Relaxed surfaces of PdAu7 (I4/mmm)

Miller indices refer to the conventional cell with roughly a = 4.1 Å, c = 16.4 Å. A slab's termination, or an adsorbate's site, needn't be the most stable one. Unless it was free, the lattice is the bulk crystal's, which may come from another functional.

A (114) slab (28 Au and 4 Pd atoms), relaxed in r2SCAN:
32
Lattice="5.835 0 0 2.9175 9.9587 0 0 0 21.4136" pbc="T T F"
Au 1.462 2.449 7.115
Au 4.383 2.449 7.114
Au 5.841 4.946 7.122
Au 2.924 4.961 7.101
Au 4.385 7.457 7.146
Au 7.298 7.457 7.147
Au 5.841 9.915 7.15
Pd 2.924 9.937 7.243
Au 1.465 0.752 9.518
Au 4.376 0.751 9.517
Au 2.919 3.278 9.532
Au 5.837 3.262 9.525
Au 4.377 5.78 9.546
Au 7.298 5.781 9.545
Au 2.921 8.229 9.528
Pd 5.839 8.238 9.52
Au 2.915 1.553 11.881
Au 5.833 1.568 11.888
Au 1.459 4.079 11.896
Au 4.37 4.079 11.896
Pd 2.914 6.551 11.893
Au 5.831 6.56 11.885
Au 4.375 9.009 11.868
Au 7.289 9.008 11.868
Pd 5.829 4.853 14.171
Au 1.452 2.382 14.3
Au 4.373 2.382 14.299
Au 2.912 4.874 14.264
Au 4.368 7.332 14.268
Au 7.289 7.333 14.266
Au 2.912 9.843 14.292
Au 5.828 9.828 14.313

A (114) slab with H added as an adsorbate (56 Au, 1 H and 8 Pd atoms), relaxed in r2SCAN with the first 32 atoms held:
65
Lattice="2.9175 9.9587 0 -11.6699 0 0 0 0 21.4136" pbc="T T F"
Au -10.208 2.449 5.865
Au -7.287 2.449 5.864
Au -4.373 2.449 5.865
Au -1.452 2.449 5.864
Au -5.829 4.946 5.872
Au 0.006 4.946 5.872
Au -8.746 4.961 5.851
Au -2.911 4.961 5.851
Au -7.285 7.457 5.896
Au -4.372 7.457 5.897
Au -1.45 7.457 5.896
Au 1.463 7.457 5.897
Au -5.829 9.915 5.9
Au 0.006 9.915 5.9
Pd -8.746 9.937 5.993
Pd -2.911 9.937 5.993
Au -10.205 0.752 8.268
Au -7.294 0.751 8.267
Au -4.37 0.752 8.268
Au -1.459 0.751 8.267
Au -8.75 3.278 8.282
Au -5.833 3.262 8.275
Au -2.915 3.278 8.282
Au 0.002 3.262 8.275
Au -7.293 5.78 8.296
Au -4.372 5.781 8.295
Au -1.458 5.78 8.296
Au 1.463 5.781 8.295
Au -8.749 8.229 8.278
Pd -5.831 8.238 8.27
Au -2.914 8.229 8.278
Pd 0.004 8.238 8.27
Au -8.767 1.556 10.64
Au -5.843 1.562 10.63
Au -2.917 1.554 10.64
Au -0.006 1.568 10.639
Au -10.219 4.078 10.649
Au -7.307 4.077 10.645
Au -4.375 4.073 10.643
Au -1.465 4.08 10.65
Pd -8.762 6.553 10.644
Au -5.838 6.557 10.635
Pd -2.92 6.552 10.645
Au -0.005 6.554 10.645
Au -7.293 9.007 10.615
Au -4.38 9.005 10.615
Au -1.465 9.007 10.614
Au 1.447 9.01 10.614
Pd -5.838 4.853 12.921
Au -7.286 2.384 13.046
Au -4.408 2.378 13.047
Pd -0.017 4.848 12.98
Au -8.744 4.893 13.005
Au -2.945 4.894 13.004
Au -7.293 7.331 13.021
Au -4.39 7.343 13.026
Au -1.464 7.338 13.019
Au 1.444 7.331 13.021
Au -8.761 9.817 13.013
Au -2.93 9.835 13.048
Au -10.154 2.357 13.092
Au -1.538 2.351 13.086
Au -5.84 9.825 13.062
Au -0.018 9.821 13.06
H -0.018 3.274 13.742

A (114) slab with H added as an adsorbate (56 Au, 1 H and 8 Pd atoms), relaxed in r2SCAN with the first 32 atoms held:
65
Lattice="2.9175 9.9587 0 -11.6699 0 0 0 0 21.4136" pbc="T T F"
Au -10.208 2.449 5.865
Au -7.287 2.449 5.864
Au -4.373 2.449 5.865
Au -1.452 2.449 5.864
Au -5.829 4.946 5.872
Au 0.006 4.946 5.872
Au -8.746 4.961 5.851
Au -2.911 4.961 5.851
Au -7.285 7.457 5.896
Au -4.372 7.457 5.897
Au -1.45 7.457 5.896
Au 1.463 7.457 5.897
Au -5.829 9.915 5.9
Au 0.006 9.915 5.9
Pd -8.746 9.937 5.993
Pd -2.911 9.937 5.993
Au -10.205 0.752 8.268
Au -7.294 0.751 8.267
Au -4.37 0.752 8.268
Au -1.459 0.751 8.267
Au -8.75 3.278 8.282
Au -5.833 3.262 8.275
Au -2.915 3.278 8.282
Au 0.002 3.262 8.275
Au -7.293 5.78 8.296
Au -4.372 5.781 8.295
Au -1.458 5.78 8.296
Au 1.463 5.781 8.295
Au -8.749 8.229 8.278
Pd -5.831 8.238 8.27
Au -2.914 8.229 8.278
Pd 0.004 8.238 8.27
Au -8.754 1.55 10.633
Au -5.834 1.571 10.649
Au -2.931 1.555 10.64
Au -0.007 1.563 10.638
Au -10.217 4.072 10.644
Au -4.377 4.078 10.64
Pd -8.754 6.549 10.65
Au -5.836 6.557 10.641
Au -0.005 6.56 10.638
Au -7.294 9.007 10.623
Au -4.384 9.004 10.619
Au -1.46 9.01 10.618
Au 1.453 9.005 10.619
Au -7.306 4.081 10.651
Au -1.482 4.078 10.658
Pd -2.921 6.552 10.653
Pd -0.01 4.855 12.924
Au -1.444 2.366 13.049
Pd -5.838 4.835 12.96
Au -8.77 4.878 13.016
Au -7.3 7.321 13.026
Au -4.383 7.342 13.042
Au -1.46 7.329 13.031
Au 1.451 7.335 13.036
Au -2.928 9.828 13.043
Au -4.392 2.325 13.124
Au -10.223 2.385 13.054
Au -7.33 2.368 13.053
Au -2.894 4.885 13.065
Au -8.757 9.831 13.052
Au -5.849 9.819 13.07
Au -0.007 9.82 13.062
H -4.471 4.09 13.791

A (114) slab with H added as an adsorbate (56 Au, 1 H and 8 Pd atoms), relaxed in r2SCAN with the first 32 atoms held:
65
Lattice="2.9175 9.9587 0 -11.6699 0 0 0 0 21.4136" pbc="T T F"
Au -10.208 2.449 5.865
Au -7.287 2.449 5.864
Au -4.373 2.449 5.865
Au -1.452 2.449 5.864
Au -5.829 4.946 5.872
Au 0.006 4.946 5.872
Au -8.746 4.961 5.851
Au -2.911 4.961 5.851
Au -7.285 7.457 5.896
Au -4.372 7.457 5.897
Au -1.45 7.457 5.896
Au 1.463 7.457 5.897
Au -5.829 9.915 5.9
Au 0.006 9.915 5.9
Pd -8.746 9.937 5.993
Pd -2.911 9.937 5.993
Au -10.205 0.752 8.268
Au -7.294 0.751 8.267
Au -4.37 0.752 8.268
Au -1.459 0.751 8.267
Au -8.75 3.278 8.282
Au -5.833 3.262 8.275
Au -2.915 3.278 8.282
Au 0.002 3.262 8.275
Au -7.293 5.78 8.296
Au -4.372 5.781 8.295
Au -1.458 5.78 8.296
Au 1.463 5.781 8.295
Au -8.749 8.229 8.278
Pd -5.831 8.238 8.27
Au -2.914 8.229 8.278
Pd 0.004 8.238 8.27
Au -8.75 1.552 10.633
Au -5.84 1.568 10.643
Au -2.929 1.553 10.636
Au -0.005 1.565 10.637
Au -7.298 4.082 10.636
Au -4.384 4.08 10.635
Pd -8.753 6.55 10.649
Au -5.839 6.544 10.641
Pd -2.928 6.548 10.649
Au -0.003 6.558 10.636
Au -7.291 8.996 10.623
Au -4.386 8.995 10.621
Au -1.462 9.003 10.618
Au 1.455 9.005 10.62
Au -10.207 4.079 10.65
Au -1.474 4.08 10.651
Pd -0.005 4.854 12.921
Au -10.223 2.377 13.041
Au -1.461 2.377 13.045
Pd -5.842 4.814 12.989
Au -8.757 4.873 13.021
Au -2.927 4.866 13.024
Au -7.289 7.319 13.04
Au -4.387 7.318 13.041
Au -1.468 7.324 13.022
Au 1.455 7.33 13.025
Au -8.756 9.831 13.037
Au -2.927 9.83 13.033
Au -7.307 2.377 13.058
Au -4.379 2.377 13.06
Au -5.838 9.822 13.057
Au -0.01 9.822 13.057
H -5.843 4.615 14.517

A (114) slab with O added as an adsorbate (56 Au, 1 O and 8 Pd atoms), relaxed in r2SCAN with the first 32 atoms held:
65
Lattice="2.9175 9.9587 0 -11.6699 0 0 0 0 21.4136" pbc="T T F"
Au -10.208 2.449 5.865
Au -7.287 2.449 5.864
Au -4.373 2.449 5.865
Au -1.452 2.449 5.864
Au -5.829 4.946 5.872
Au 0.006 4.946 5.872
Au -8.746 4.961 5.851
Au -2.911 4.961 5.851
Au -7.285 7.457 5.896
Au -4.372 7.457 5.897
Au -1.45 7.457 5.896
Au 1.463 7.457 5.897
Au -5.829 9.915 5.9
Au 0.006 9.915 5.9
Pd -8.746 9.937 5.993
Pd -2.911 9.937 5.993
Au -10.205 0.752 8.268
Au -7.294 0.751 8.267
Au -4.37 0.752 8.268
Au -1.459 0.751 8.267
Au -8.75 3.278 8.282
Au -5.833 3.262 8.275
Au -2.915 3.278 8.282
Au 0.002 3.262 8.275
Au -7.293 5.78 8.296
Au -4.372 5.781 8.295
Au -1.458 5.78 8.296
Au 1.463 5.781 8.295
Au -8.749 8.229 8.278
Pd -5.831 8.238 8.27
Au -2.914 8.229 8.278
Pd 0.004 8.238 8.27
Au -5.837 1.548 10.612
Au -7.306 4.078 10.637
Au -4.372 4.065 10.638
Pd -8.758 6.567 10.635
Au -5.832 6.557 10.635
Pd -2.917 6.552 10.637
Au -7.285 9.018 10.611
Au -4.376 9.006 10.611
Au -1.463 9.007 10.605
Au 1.448 9.021 10.61
Au -8.768 1.562 10.664
Au -2.904 1.559 10.662
Au -0.001 1.588 10.679
Au -10.225 4.082 10.678
Au -1.451 4.076 10.681
Au -0.005 6.562 10.652
Pd -5.834 4.856 12.919
Au -7.238 2.374 13.032
Au -4.439 2.363 13.037
Au -8.717 4.915 12.975
Au -2.962 4.903 12.983
Pd -0.009 4.951 12.986
Au -7.281 7.336 13.02
Au -4.387 7.334 13.031
Au -1.48 7.355 13.023
Au 1.46 7.361 13.016
Au -8.746 9.808 12.99
Au -10.031 2.309 13.118
Au -1.636 2.287 13.123
Au -5.802 9.786 13.062
Au -2.931 9.819 13.06
Au -0.047 9.792 13.06
O -0.007 3.234 14.093

A (114) slab with O added as an adsorbate (56 Au, 1 O and 8 Pd atoms), relaxed in r2SCAN with the first 32 atoms held:
65
Lattice="2.9175 9.9587 0 -11.6699 0 0 0 0 21.4136" pbc="T T F"
Au -10.208 2.449 5.865
Au -7.287 2.449 5.864
Au -4.373 2.449 5.865
Au -1.452 2.449 5.864
Au -5.829 4.946 5.872
Au 0.006 4.946 5.872
Au -8.746 4.961 5.851
Au -2.911 4.961 5.851
Au -7.285 7.457 5.896
Au -4.372 7.457 5.897
Au -1.45 7.457 5.896
Au 1.463 7.457 5.897
Au -5.829 9.915 5.9
Au 0.006 9.915 5.9
Pd -8.746 9.937 5.993
Pd -2.911 9.937 5.993
Au -10.205 0.752 8.268
Au -7.294 0.751 8.267
Au -4.37 0.752 8.268
Au -1.459 0.751 8.267
Au -8.75 3.278 8.282
Au -5.833 3.262 8.275
Au -2.915 3.278 8.282
Au 0.002 3.262 8.275
Au -7.293 5.78 8.296
Au -4.372 5.781 8.295
Au -1.458 5.78 8.296
Au 1.463 5.781 8.295
Au -8.749 8.229 8.278
Pd -5.831 8.238 8.27
Au -2.914 8.229 8.278
Pd 0.004 8.238 8.27
Au -8.758 1.538 10.609
Au -10.221 4.074 10.633
Au -7.296 4.066 10.635
Pd -8.752 6.542 10.641
Au -5.834 6.543 10.63
Au -0.005 6.565 10.626
Au -7.284 8.995 10.607
Au -4.391 9.005 10.596
Au -1.462 9.027 10.604
Au 1.464 9.009 10.608
Au -5.826 1.579 10.667
Au -2.916 1.571 10.663
Au -0.015 1.574 10.67
Au -4.348 4.079 10.69
Au -1.486 4.086 10.685
Pd -2.922 6.558 10.661
Pd -5.882 4.846 12.903
Pd 0.038 4.876 12.895
Au -10.165 2.367 13.036
Au -7.363 2.359 13.046
Au -8.759 4.862 13.007
Au -7.301 7.302 13.028
Au 1.475 7.317 13.023
Au -4.423 7.363 13.011
Au -1.447 7.389 12.998
Au -8.705 9.77 13.032
Au -2.993 9.798 13.029
Au 0.021 9.778 13.009
Au -4.556 2.258 13.112
Au -1.283 2.27 13.114
Au -2.907 5.055 13.082
Au -5.862 9.799 13.092
O -2.929 3.192 14.087
